Relaxed point defects in B4C (Cm)

Each is one defect in a periodic cell, named by the atoms that it adds and removes. Nearby atoms may have rearranged, and its site needn't be the most stable one. Unless it was free, the lattice is the bulk crystal's, which may come from another functional.

Ni in place of one B atom (B95C24Ni, charge +1), loosely relaxed in r2SCAN:
120
Lattice="-4.8624 0 8.8413 -8.7532 -5.5942 -0.0008 8.7532 -5.5942 0.0008" pbc="T T T"
B 8.734 -5.595 0.003
B 0.837 -9.741 0.524
B -3.493 -6.966 0.507
B 0.883 -7.033 0.526
B 5.243 -6.964 0.53
B -3.487 -4.231 0.509
B 0.881 -4.163 0.524
B 5.253 -4.238 0.528
B 0.835 -1.454 0.521
B -1.973 -7.492 1.343
B -6.428 -6.542 1.325
B -6.415 -4.656 1.342
B 2.387 -4.7 1.349
B -1.969 -3.696 1.339
B -0.584 -10.276 1.434
B -2.001 -9.294 1.355
B -4.959 -7.498 1.404
B -0.558 -6.503 1.432
B 2.386 -6.503 1.357
B -0.557 -4.688 1.427
B -4.947 -3.715 1.433
B 3.81 -3.703 1.449
B -2.003 -1.898 1.351
B -0.588 -0.915 1.435
B 3.809 -7.499 1.459
B 0.908 -9.753 2.277
B -3.374 -6.958 2.311
B 0.947 -7.017 2.277
B 5.33 -6.969 2.279
B -3.36 -4.242 2.299
B 0.948 -4.174 2.274
B 5.332 -4.229 2.277
B 0.903 -1.441 2.275
Ni -4.973 -5.651 2.487
B -2.549 -8.408 2.81
B -6.999 -5.597 2.842
B 1.822 -5.595 2.797
B -2.541 -2.786 2.804
B -4.333 -8.398 2.935
B -8.764 -5.597 2.918
B 0.027 -5.594 2.908
B -4.33 -2.798 2.931
C -3.137 -5.588 3.047
C 1.073 -8.391 3.103
C 5.447 -5.599 3.107
C 1.074 -2.804 3.102
B -0.265 -8.382 3.593
B 4.104 -5.598 3.589
B -0.264 -2.809 3.593
C -1.605 -8.394 4.094
C -6.067 -5.598 4.109
C 2.765 -5.594 4.088
C -1.603 -2.796 4.094
C -5.079 -8.387 4.397
C -9.469 -5.595 4.405
B -2.447 -5.596 4.433
C -0.704 -5.589 4.398
B -6.8 -2.799 4.415
C -5.073 -2.804 4.397
B 1.951 -2.8 4.417
B -2.439 -0.002 4.432
B 2.816 -6.956 4.949
B -5.906 -6.943 4.925
B -5.897 -4.247 4.921
B 2.817 -4.235 4.948
B -1.564 -9.753 4.956
B -1.562 -7.038 4.957
B -1.555 -4.158 4.955
B -1.561 -1.439 4.955
B -4.428 -9.289 5.767
B -7.372 -7.469 5.843
B -4.422 -7.484 5.762
B 1.375 -7.49 5.845
B -8.807 -6.498 5.769
B -0.052 -6.499 5.766
B -8.805 -4.698 5.767
B -0.049 -4.694 5.77
B -7.37 -3.723 5.841
B -4.421 -3.708 5.766
B -4.428 -1.905 5.766
B -3.005 -10.278 5.862
B -3.006 -6.509 5.851
B -3.007 -4.684 5.851
B 1.377 -3.7 5.851
B -3.006 -0.911 5.865
B -1.487 -9.767 6.704
B -5.853 -6.965 6.691
B -1.484 -7.019 6.698
B 2.885 -6.974 6.696
B -5.854 -4.227 6.688
B -1.484 -4.175 6.698
B 2.89 -4.217 6.694
B -1.487 -1.426 6.702
B -4.987 -8.389 7.21
B -9.362 -5.596 7.215
B -0.612 -5.598 7.216
B -4.992 -2.803 7.211
B -6.777 -8.385 7.32
B -11.161 -5.596 7.336
B -2.411 -5.598 7.323
B -6.779 -2.809 7.321
C -1.355 -8.392 7.526
C -5.719 -5.596 7.516
C 3.014 -5.591 7.52
C -1.358 -2.802 7.526
B -2.702 -8.393 7.993
B -7.065 -5.596 7.978
B 1.667 -5.605 7.982
B -2.705 -2.802 7.991
C -4.042 -8.391 8.502
C -8.402 -5.597 8.5
C 0.334 -5.605 8.509
C -4.045 -2.801 8.499
C -7.508 -8.39 8.808
C -11.901 -5.595 8.825
B -4.854 -5.598 8.839
C -3.123 -5.598 8.817
B -9.233 -2.807 8.836
C -7.508 -2.804 8.812
B -0.473 -2.804 8.83

Ni in place of one B atom (B95C24Ni, charge +3), loosely relaxed in r2SCAN:
120
Lattice="-4.8624 0 8.8413 -8.7532 -5.5942 -0.0008 8.7532 -5.5942 0.0008" pbc="T T T"
B 0.851 -9.72 0.527
B -3.487 -6.969 0.492
B 0.881 -7.036 0.528
B 5.246 -6.961 0.527
B -3.483 -4.24 0.488
B 0.879 -4.169 0.526
B 5.255 -4.242 0.526
B 0.85 -1.481 0.524
B -2.01 -9.282 1.346
B -1.971 -7.494 1.335
B -1.958 -3.699 1.331
B -2.014 -1.923 1.34
B -4.922 -7.523 1.425
B -6.441 -6.509 1.358
B -0.558 -6.501 1.44
B 2.378 -6.502 1.36
B -6.453 -4.707 1.359
B -0.554 -4.701 1.433
B 2.383 -4.709 1.35
B -4.906 -3.678 1.443
B -0.576 -10.28 1.456
B 3.81 -7.5 1.458
B 3.808 -3.709 1.452
B -0.572 -0.912 1.456
B 0.909 -9.749 2.296
B -3.407 -6.966 2.307
B 0.945 -7.023 2.284
B 5.33 -6.958 2.284
B -3.376 -4.242 2.308
B 0.945 -4.178 2.281
B 5.325 -4.239 2.282
B 0.91 -1.454 2.293
Ni -4.922 -5.584 2.371
B -2.551 -8.411 2.827
B -6.992 -5.605 2.849
B 1.823 -5.598 2.807
B -2.539 -2.786 2.828
B -4.334 -8.426 2.948
B -8.777 -5.605 2.936
B 0.029 -5.599 2.917
B -4.326 -2.777 2.956
C 1.074 -8.395 3.112
C -3.126 -5.599 3.069
C 5.447 -5.602 3.106
C 1.077 -2.81 3.107
B -0.264 -8.365 3.607
B 4.104 -5.594 3.601
B -0.258 -2.831 3.608
C -1.61 -8.391 4.098
C -6.06 -5.6 4.109
C 2.765 -5.597 4.095
C -1.602 -2.804 4.104
C -5.079 -8.395 4.399
C -9.475 -5.597 4.41
B -2.435 -5.602 4.444
C -0.697 -5.591 4.405
B -6.799 -2.8 4.419
C -5.074 -2.803 4.403
B 1.954 -2.807 4.419
B -2.444 -0.004 4.434
B -5.899 -6.946 4.918
B -5.886 -4.251 4.921
B -1.569 -9.752 4.959
B -1.554 -7.044 4.967
B 2.816 -6.953 4.954
B -1.548 -4.157 4.966
B 2.816 -4.24 4.952
B -1.565 -1.442 4.957
B -4.429 -9.29 5.768
B -7.371 -7.467 5.842
B -4.421 -7.486 5.762
B -8.808 -6.5 5.769
B -0.05 -6.499 5.773
B -8.81 -4.701 5.766
B -0.044 -4.7 5.779
B -7.368 -3.727 5.845
B -4.418 -3.711 5.77
B -4.431 -1.911 5.769
B -3.009 -10.281 5.864
B 1.377 -7.496 5.85
B -3.009 -6.512 5.861
B -3.006 -4.688 5.865
B 1.379 -3.702 5.855
B -3.008 -0.91 5.868
B -1.49 -9.767 6.707
B -5.851 -6.964 6.691
B -1.482 -7.021 6.708
B 2.885 -6.975 6.701
B -5.85 -4.233 6.693
B -1.485 -4.181 6.709
B 2.894 -4.219 6.699
B -1.489 -1.428 6.704
B -4.989 -8.39 7.212
B -9.365 -5.599 7.216
B -0.613 -5.602 7.225
B -4.992 -2.805 7.216
B -6.776 -8.384 7.32
B -11.16 -5.599 7.336
B -2.412 -5.601 7.333
B -6.775 -2.813 7.323
C -1.355 -8.395 7.527
C -5.712 -5.599 7.516
C 3.018 -5.592 7.528
C -1.354 -2.8 7.525
B -2.71 -8.386 7.971
B -7.063 -5.604 7.959
B 1.666 -5.603 7.979
B -2.71 -2.814 7.966
C -4.044 -8.389 8.503
C -8.4 -5.603 8.496
C 0.335 -5.608 8.512
C -4.041 -2.812 8.504
C -7.508 -8.392 8.804
C -11.909 -5.598 8.816
B -4.858 -5.603 8.839
C -3.127 -5.603 8.819
B 3.88 -5.599 8.836
B -9.235 -2.802 8.828
C -7.506 -2.809 8.806
B -0.476 -2.811 8.826

Ni in place of one B atom (B95C24Ni, charge -3), loosely relaxed in r2SCAN:
120
Lattice="-4.8624 0 8.8413 -8.7532 -5.5942 -0.0008 8.7532 -5.5942 0.0008" pbc="T T T"
B 0.002 -5.59 0.005
B 8.708 -5.578 0.005
B -4.371 -2.8 0.009
B 0.861 -9.74 0.526
B 0.882 -7.027 0.519
B 5.245 -6.954 0.529
B -3.484 -4.224 0.532
B 5.255 -4.248 0.528
B 0.867 -4.137 0.537
B 0.744 -1.445 0.539
B -3.608 -6.924 0.601
B -5.237 -7.676 1.175
B -1.992 -9.287 1.339
B -1.973 -7.5 1.309
B -6.494 -6.492 1.295
B 2.379 -6.515 1.346
B 2.388 -4.737 1.327
B -2.015 -1.88 1.349
B -0.594 -10.257 1.43
B 3.809 -7.493 1.438
B -0.561 -6.513 1.428
B -6.395 -4.679 1.352
B -0.564 -4.687 1.437
B 3.806 -3.76 1.404
B -4.935 -3.715 1.447
B -1.988 -3.686 1.351
B -0.63 -0.871 1.447
B -3.427 -9.794 2.277
B 0.922 -9.766 2.283
B 0.946 -7.026 2.272
B 5.314 -6.968 2.285
B -3.16 -6.863 2.302
B -3.399 -4.236 2.303
B 0.948 -4.181 2.277
B 0.866 -1.405 2.274
Ni -4.925 -6.244 2.553
B -2.556 -8.393 2.789
B -6.961 -5.59 2.848
B 1.821 -5.607 2.793
B -2.55 -2.786 2.791
B -4.393 -8.302 2.879
B -8.756 -5.576 2.912
B 0.024 -5.6 2.912
B -4.341 -2.815 2.914
C 1.079 -8.387 3.107
C -3.183 -5.557 3.077
C 5.467 -5.585 3.105
C 1.066 -2.797 3.097
B -0.28 -8.398 3.533
B 4.117 -5.563 3.556
B -0.27 -2.8 3.583
C -1.6 -8.396 4.091
C -6.059 -5.614 4.106
C 2.781 -5.604 4.077
C -1.605 -2.796 4.092
B -6.805 -8.385 4.425
C -5.079 -8.383 4.389
B -11.179 -5.598 4.431
C -9.454 -5.585 4.408
B -2.491 -5.582 4.433
C -0.697 -5.6 4.411
B -6.791 -2.815 4.429
C -5.058 -2.813 4.399
B -1.554 -7.021 4.945
B 2.836 -6.973 4.947
B -5.955 -6.912 4.925
B -5.898 -4.294 4.905
B 2.827 -4.233 4.936
B -1.552 -9.751 4.954
B -1.561 -4.169 4.961
B -1.552 -1.439 4.964
B -4.431 -7.494 5.745
B -4.423 -9.298 5.765
B -8.804 -6.5 5.784
B -0.04 -6.497 5.779
B -8.793 -4.697 5.776
B -0.055 -4.695 5.779
B -4.408 -3.709 5.763
B -4.406 -1.906 5.776
B -3 -10.284 5.854
B -7.375 -7.494 5.863
B 1.395 -7.493 5.866
B -3.007 -6.506 5.852
B -3 -4.684 5.864
B -7.349 -3.713 5.856
B 1.379 -3.711 5.854
B -2.996 -0.913 5.861
B -1.488 -9.769 6.7
B -5.868 -6.977 6.684
B -1.485 -7.014 6.694
B -5.837 -4.222 6.689
B 2.903 -4.229 6.682
B -1.505 -4.149 6.714
B -5.834 -1.388 6.698
B -1.493 -1.443 6.716
B -4.982 -8.392 7.193
B -9.372 -5.595 7.22
B -0.617 -5.589 7.217
B -4.9 -2.809 7.23
B -6.767 -8.424 7.322
B -11.178 -5.599 7.322
B -2.409 -5.589 7.323
B -6.746 -2.803 7.329
C -1.355 -8.392 7.528
C -5.741 -5.603 7.531
C 3.01 -5.6 7.505
C -1.359 -2.803 7.523
B -2.7 -8.385 7.995
B -7.086 -5.628 8.008
B 1.67 -5.584 7.986
C -4.041 -8.385 8.494
C -8.426 -5.593 8.516
C 0.338 -5.604 8.506
C -3.988 -2.776 8.553
B -2.453 -2.624 8.572
B -9.131 -8.394 8.749
C -7.453 -8.45 8.796
C -11.933 -5.571 8.807
C -3.128 -5.597 8.816
C -7.491 -2.792 8.818

Ni in place of one B atom (B95C24Ni, charge -2, atomic moments summing to 0.7 μB), loosely relaxed in r2SCAN:
120
Lattice="-4.8624 0 8.8413 -8.7532 -5.5942 -0.0008 8.7532 -5.5942 0.0008" pbc="T T T"
B -4.373 -8.388 0.004
B 0.005 -5.598 0.002
B -4.371 -2.806 0.002
B 0.854 -9.751 0.533
B -3.483 -6.967 0.521
B 0.881 -7.031 0.527
B 5.248 -6.955 0.525
B -3.479 -4.228 0.522
B 0.878 -4.161 0.528
B 5.25 -4.238 0.53
B 0.858 -1.443 0.532
B -2 -9.298 1.335
B -1.99 -7.496 1.337
B -6.392 -6.523 1.34
B 2.389 -6.495 1.346
B -6.393 -4.671 1.334
B 2.388 -4.696 1.347
B -1.99 -3.7 1.335
B -2 -1.898 1.334
B -0.593 -10.285 1.426
B -4.95 -7.493 1.437
B 3.813 -7.485 1.435
B -0.564 -6.505 1.434
B -0.565 -4.688 1.432
B -4.948 -3.698 1.434
B 3.814 -3.706 1.44
B -0.59 -0.911 1.43
B 0.906 -9.772 2.278
B 0.949 -7.019 2.274
B 5.328 -6.971 2.277
B -3.381 -6.933 2.302
B -3.38 -4.256 2.299
B 0.946 -4.174 2.277
B 5.329 -4.22 2.28
B 0.908 -1.422 2.278
Ni -5.024 -5.598 2.522
B -2.551 -8.395 2.789
B 1.823 -5.596 2.794
B -2.552 -2.797 2.787
B -4.34 -8.39 2.912
B -8.761 -5.596 2.905
B -6.997 -5.596 2.895
B 0.025 -5.598 2.91
B -4.337 -2.804 2.91
C 1.074 -8.388 3.102
C -3.168 -5.594 3.058
C 5.462 -5.596 3.099
C 1.076 -2.804 3.105
B -0.266 -8.396 3.579
B 4.115 -5.596 3.566
B -0.265 -2.799 3.577
C -1.604 -8.396 4.089
C 2.778 -5.597 4.082
C -1.603 -2.8 4.085
C -6.093 -5.6 4.154
B -6.795 -8.387 4.426
C -5.068 -8.385 4.397
C -9.467 -5.598 4.399
B -2.482 -5.596 4.408
C -0.692 -5.598 4.408
B -6.797 -2.811 4.425
C -5.067 -2.808 4.394
B -2.435 -0.005 4.427
B -1.555 -7.021 4.944
B 2.825 -6.966 4.942
B -5.932 -6.918 4.932
B -5.932 -4.283 4.929
B -1.558 -4.173 4.946
B 2.826 -4.232 4.944
B -1.563 -9.754 4.954
B -1.558 -1.443 4.951
B -4.425 -9.295 5.77
B -4.427 -7.492 5.755
B -8.801 -6.5 5.769
B -0.042 -6.497 5.775
B -8.802 -4.699 5.765
B -3.007 -4.688 5.847
B -0.045 -4.701 5.769
B -4.428 -3.71 5.751
B -4.425 -1.905 5.764
B -3.006 -10.286 5.859
B -7.371 -7.492 5.859
B 1.382 -7.485 5.858
B -3.005 -6.506 5.85
B -7.371 -3.704 5.858
B 1.38 -3.709 5.856
B -3.005 -0.913 5.858
B -1.489 -9.771 6.699
B -5.861 -6.977 6.691
B -1.486 -7.02 6.692
B 2.899 -6.971 6.69
B -5.86 -4.22 6.688
B -1.486 -4.176 6.694
B 2.896 -4.227 6.693
B -1.487 -1.426 6.699
B -4.983 -8.393 7.208
B -9.366 -5.597 7.214
B -0.61 -5.598 7.215
B -4.982 -2.805 7.204
B -6.777 -8.409 7.326
B -11.17 -5.598 7.326
B -2.406 -5.6 7.32
B -6.777 -2.79 7.321
C -1.359 -8.394 7.523
C -5.723 -5.599 7.523
C 3.014 -5.603 7.515
C -1.355 -2.803 7.523
B -2.693 -8.411 8.03
B -7.069 -5.599 7.984
B 1.671 -5.592 7.996
B -2.692 -2.788 8.024
C -4.043 -8.393 8.507
C -8.406 -5.595 8.493
C 0.334 -5.591 8.509
C -4.042 -2.799 8.505
C -7.493 -8.407 8.811
C -11.909 -5.596 8.811
C -3.121 -5.595 8.818
B 3.876 -5.598 8.841
C -7.496 -2.78 8.806

Ni in place of one B atom (B95C24Ni, atomic moments summing to 0.8 μB), loosely relaxed in r2SCAN:
120
Lattice="-4.8624 0 8.8413 -8.7532 -5.5942 -0.0008 8.7532 -5.5942 0.0008" pbc="T T T"
B 0.841 -9.743 0.525
B -3.482 -6.968 0.509
B 0.882 -7.031 0.522
B 5.246 -6.958 0.524
B -3.48 -4.227 0.51
B 0.879 -4.16 0.523
B 5.251 -4.237 0.523
B 0.844 -1.448 0.524
B -1.999 -9.297 1.343
B -1.979 -7.497 1.333
B -6.412 -6.537 1.335
B -6.412 -4.657 1.336
B 2.385 -4.697 1.348
B -1.976 -3.695 1.331
B -1.999 -1.897 1.34
B -0.588 -10.28 1.426
B -4.95 -7.494 1.421
B 3.811 -7.49 1.448
B -0.561 -6.503 1.426
B 2.385 -6.499 1.352
B -0.561 -4.687 1.424
B -4.948 -3.7 1.426
B 3.812 -3.704 1.447
B -0.588 -0.91 1.428
B 0.905 -9.76 2.276
B -3.366 -6.954 2.294
B 0.945 -7.018 2.273
B 5.33 -6.968 2.274
B -3.357 -4.241 2.291
B 0.945 -4.173 2.273
B 5.33 -4.226 2.273
B 0.905 -1.431 2.275
Ni -4.987 -5.599 2.522
B -2.545 -8.405 2.795
B 1.819 -5.595 2.794
B -2.543 -2.787 2.793
B -4.331 -8.394 2.921
B -8.768 -5.596 2.907
B -7.01 -5.595 2.868
B 0.02 -5.596 2.904
B -4.33 -2.8 2.921
C 1.071 -8.389 3.101
C -3.182 -5.594 3.058
C 5.451 -5.597 3.102
C 1.072 -2.803 3.1
B -0.266 -8.385 3.588
B 4.106 -5.596 3.579
B -0.265 -2.806 3.588
C -1.606 -8.393 4.089
C -6.056 -5.596 4.113
C 2.768 -5.594 4.082
C -1.605 -2.797 4.088
B -6.799 -8.39 4.416
C -5.071 -8.384 4.393
C -9.468 -5.595 4.4
B -2.474 -5.595 4.429
C -0.712 -5.592 4.394
B -6.8 -2.803 4.416
C -5.071 -2.806 4.393
B -2.438 -0.003 4.428
B -1.566 -7.029 4.948
B 2.818 -6.958 4.943
B -5.912 -6.935 4.921
B -5.91 -4.256 4.922
B -1.563 -4.163 4.95
B 2.821 -4.232 4.942
B -1.564 -9.753 4.951
B -1.561 -1.439 4.951
B -4.427 -9.289 5.766
B -7.371 -7.477 5.84
B -4.424 -7.486 5.76
B 1.375 -7.485 5.845
B -8.805 -6.498 5.767
B -0.053 -6.497 5.763
B -8.804 -4.697 5.764
B -0.052 -4.696 5.764
B -7.371 -3.713 5.843
B -4.425 -3.707 5.763
B 1.376 -3.704 5.847
B -4.427 -1.904 5.763
B -3.007 -10.28 5.857
B -3.009 -6.507 5.854
B -3.01 -4.683 5.852
B -3.007 -0.91 5.859
B -1.488 -9.767 6.698
B -5.858 -6.967 6.684
B -1.487 -7.017 6.692
B 2.887 -6.971 6.69
B -5.859 -4.223 6.684
B -1.486 -4.174 6.694
B 2.891 -4.219 6.689
B -1.488 -1.425 6.698
B -4.99 -8.389 7.206
B -9.364 -5.595 7.213
B -0.613 -5.596 7.211
B -4.991 -2.8 7.207
B -6.782 -8.391 7.314
B -11.164 -5.596 7.329
B -2.41 -5.597 7.321
B -6.782 -2.8 7.316
C -1.357 -8.391 7.522
C -5.722 -5.596 7.515
C 3.016 -5.592 7.515
C -1.358 -2.801 7.523
B -2.702 -8.395 7.996
B -7.066 -5.596 7.978
B 1.67 -5.6 7.979
B -2.703 -2.797 7.995
C -4.043 -8.391 8.5
C -8.403 -5.596 8.496
C 0.335 -5.599 8.502
C -4.044 -2.798 8.499
C -7.505 -8.398 8.804
C -11.896 -5.595 8.821
B -4.854 -5.596 8.835
C -3.122 -5.595 8.816
B 3.878 -5.595 8.838
B -9.233 -2.803 8.834
C -7.505 -2.793 8.805
B -0.477 -2.8 8.833

Ni in place of one B atom (B95C24Ni, charge +2, atomic moments summing to 0.9 μB), loosely relaxed in r2SCAN:
120
Lattice="-4.8624 0 8.8413 -8.7532 -5.5942 -0.0008 8.7532 -5.5942 0.0008" pbc="T T T"
B 0.843 -9.728 0.517
B -3.49 -6.965 0.495
B 0.881 -7.03 0.521
B 5.245 -6.959 0.525
B -3.491 -4.232 0.491
B 0.878 -4.163 0.522
B 5.252 -4.236 0.523
B 0.844 -1.466 0.518
B -2.007 -9.287 1.348
B -1.971 -7.489 1.339
B -6.44 -6.517 1.339
B -6.437 -4.676 1.34
B 2.383 -4.7 1.347
B -1.965 -3.697 1.333
B -2.007 -1.906 1.345
B -0.582 -10.275 1.438
B -4.932 -7.507 1.419
B -0.558 -6.501 1.429
B 2.381 -6.502 1.354
B -0.558 -4.69 1.426
B -4.936 -3.691 1.424
B 3.807 -3.705 1.446
B -0.582 -0.915 1.439
B 3.808 -7.492 1.451
B 0.906 -9.746 2.279
B -3.395 -6.969 2.303
B 0.945 -7.018 2.274
B 5.329 -6.961 2.276
B -3.377 -4.233 2.3
B 0.946 -4.174 2.274
B 5.327 -4.233 2.276
B 0.906 -1.444 2.278
Ni -4.939 -5.602 2.416
B -2.55 -8.409 2.815
B -6.995 -5.595 2.835
B 1.822 -5.595 2.797
B -2.545 -2.783 2.813
B -4.335 -8.417 2.938
B -8.774 -5.597 2.92
B 0.027 -5.595 2.906
B -4.334 -2.78 2.939
C 1.073 -8.391 3.103
C -3.131 -5.592 3.053
C 5.444 -5.599 3.103
C 1.073 -2.803 3.1
B -0.264 -8.374 3.598
B 4.102 -5.594 3.593
B -0.263 -2.815 3.598
C -1.607 -8.391 4.092
C -6.073 -5.597 4.108
C 2.763 -5.593 4.088
C -1.605 -2.797 4.094
C -5.079 -8.39 4.395
C -9.471 -5.595 4.403
B -2.436 -5.598 4.435
C -0.698 -5.588 4.396
B 6.312 -5.596 4.429
B -6.801 -2.796 4.413
C -5.076 -2.8 4.396
B 1.951 -2.803 4.414
B 2.815 -6.952 4.948
B -5.904 -6.943 4.918
B -5.893 -4.246 4.918
B 2.816 -4.236 4.947
B -1.566 -9.753 4.952
B -1.559 -7.039 4.956
B -1.553 -4.155 4.956
B -1.563 -1.438 4.953
B -4.43 -9.287 5.766
B -7.375 -7.465 5.836
B -4.424 -7.482 5.76
B 1.375 -7.49 5.843
B -8.81 -6.497 5.766
B -3.008 -6.51 5.847
B -0.051 -6.498 5.765
B -8.807 -4.697 5.762
B -0.048 -4.693 5.77
B -7.372 -3.726 5.838
B -4.421 -3.708 5.764
B 1.376 -3.699 5.848
B -4.43 -1.904 5.764
B -3.007 -10.276 5.856
B -3.008 -4.682 5.85
B -3.009 -0.91 5.861
B -1.489 -9.764 6.699
B -5.855 -6.961 6.687
B -1.484 -7.018 6.696
B 2.884 -6.973 6.695
B -5.854 -4.228 6.686
B -1.484 -4.175 6.698
B 2.889 -4.215 6.694
B -1.489 -1.424 6.699
B -4.992 -8.386 7.208
B -9.365 -5.594 7.21
B -0.614 -5.598 7.215
B -4.994 -2.802 7.209
B -6.78 -8.381 7.316
B -11.16 -5.594 7.33
B -2.414 -5.598 7.321
B -6.778 -2.81 7.318
C -1.355 -8.391 7.521
C -5.716 -5.595 7.512
C 3.016 -5.589 7.52
C -1.359 -2.798 7.521
B -2.707 -8.386 7.973
B -7.064 -5.597 7.964
B 1.667 -5.602 7.976
B -2.71 -2.809 7.972
C -4.042 -8.387 8.496
C -8.401 -5.598 8.494
C 0.335 -5.604 8.506
C -4.044 -2.805 8.497
C -7.51 -8.388 8.804
B -0.481 -8.392 8.827
C -11.905 -5.596 8.815
B -4.857 -5.597 8.836
C -3.126 -5.597 8.813
B 3.879 -5.597 8.835
C -7.508 -2.805 8.806
B -0.479 -2.805 8.825

Ni in place of one B atom (B95C24Ni, charge -1), loosely relaxed in r2SCAN:
120
Lattice="-4.8624 0 8.8413 -8.7532 -5.5942 -0.0008 8.7532 -5.5942 0.0008" pbc="T T T"
B -4.386 -8.387 0.018
B -4.364 -2.792 0
B 0.879 -7.011 0.525
B -3.508 -6.948 0.533
B 5.237 -6.937 0.54
B -3.488 -4.225 0.521
B 0.87 -4.133 0.516
B 0.874 -1.344 0.466
B 0.934 -9.707 0.615
B 5.23 -4.229 0.559
B 2.382 -6.487 1.341
B -6.332 -4.698 1.346
B 2.38 -4.682 1.34
B -1.985 -3.683 1.342
B -2.006 -9.242 1.404
B -4.956 -7.468 1.448
B -2.011 -7.469 1.364
B 3.807 -7.485 1.435
B -6.359 -6.471 1.351
B -0.571 -6.489 1.44
B -0.566 -4.674 1.428
B -4.927 -3.704 1.437
B -1.997 -1.881 1.357
B 3.798 -3.686 1.454
B -0.619 -0.838 1.469
B -0.585 -10.181 1.595
B 0.926 -1.398 2.236
B 0.974 -9.743 2.32
B 0.949 -7.009 2.273
B 5.318 -6.967 2.282
B -3.449 -6.949 2.287
B -3.414 -4.215 2.268
B 0.944 -4.162 2.266
B 5.315 -4.202 2.296
B -2.587 -8.363 2.825
B -6.93 -5.59 2.802
B 1.819 -5.587 2.782
B -2.552 -2.795 2.795
B -4.361 -8.374 2.919
B -8.728 -5.574 2.938
B 0.029 -5.589 2.906
B -4.344 -2.812 2.894
C 1.102 -8.371 3.1
C -3.29 -5.576 3.105
C 5.457 -5.589 3.114
C 1.074 -2.785 3.077
B -0.279 -8.495 3.459
B -4.635 -5.608 3.568
B 4.111 -5.602 3.574
B -0.269 -2.777 3.551
C -1.59 -8.397 4.074
C -5.97 -5.626 4.081
C 2.768 -5.608 4.066
C -1.599 -2.803 4.086
C -5.075 -8.389 4.399
B -11.175 -5.601 4.429
C -9.44 -5.604 4.417
B -2.417 -5.605 4.424
C -0.686 -5.601 4.399
B -6.808 -2.838 4.397
C -5.066 -2.835 4.364
B 1.935 -2.791 4.409
B -1.557 -9.755 4.949
B -1.53 -7.044 4.942
B 2.824 -7.017 4.877
B -5.917 -4.265 4.926
B 2.819 -4.236 4.918
B -5.93 -6.967 4.953
B -1.547 -4.168 4.95
B -1.553 -1.445 4.953
B -4.422 -1.935 5.728
B -4.419 -9.301 5.756
B 1.362 -7.555 5.799
B -4.417 -7.51 5.768
B -8.801 -6.505 5.776
B -0.027 -6.513 5.769
B -8.797 -4.714 5.758
B -2.989 -4.703 5.849
B -0.037 -4.707 5.772
B -7.375 -3.748 5.821
B -4.413 -3.729 5.752
B 1.36 -3.694 5.836
B -2.993 -10.291 5.858
B -7.377 -7.485 5.85
B -2.986 -6.516 5.852
B -3 -0.917 5.855
B -5.894 -1.468 6.562
B -1.473 -9.77 6.695
B -5.866 -6.996 6.708
B -1.469 -7.022 6.699
B -5.857 -4.244 6.678
B -1.476 -4.182 6.7
B 2.879 -4.24 6.653
B -1.483 -1.429 6.703
C 2.727 -5.713 7.149
B -4.98 -8.428 7.231
B -9.349 -5.597 7.21
B -0.58 -5.597 7.234
B -4.982 -2.814 7.179
B -6.797 -8.412 7.326
B -11.133 -5.588 7.345
B -2.392 -5.599 7.322
B -6.787 -2.824 7.285
C -1.35 -8.398 7.524
C -5.729 -5.614 7.519
C -1.365 -2.807 7.534
B -2.685 -8.398 8.026
B -7.07 -5.599 7.998
B -2.714 -2.766 7.998
B 1.727 -5.612 8.134
C -4.025 -8.372 8.525
C -8.407 -5.59 8.505
C -4.057 -2.759 8.493
C 0.326 -5.573 8.556
Ni -5.112 -10.946 8.66
C -7.518 -8.391 8.835
C -11.812 -5.589 8.834
B -4.857 -5.586 8.84
C -3.123 -5.58 8.812
C -7.498 -2.785 8.804
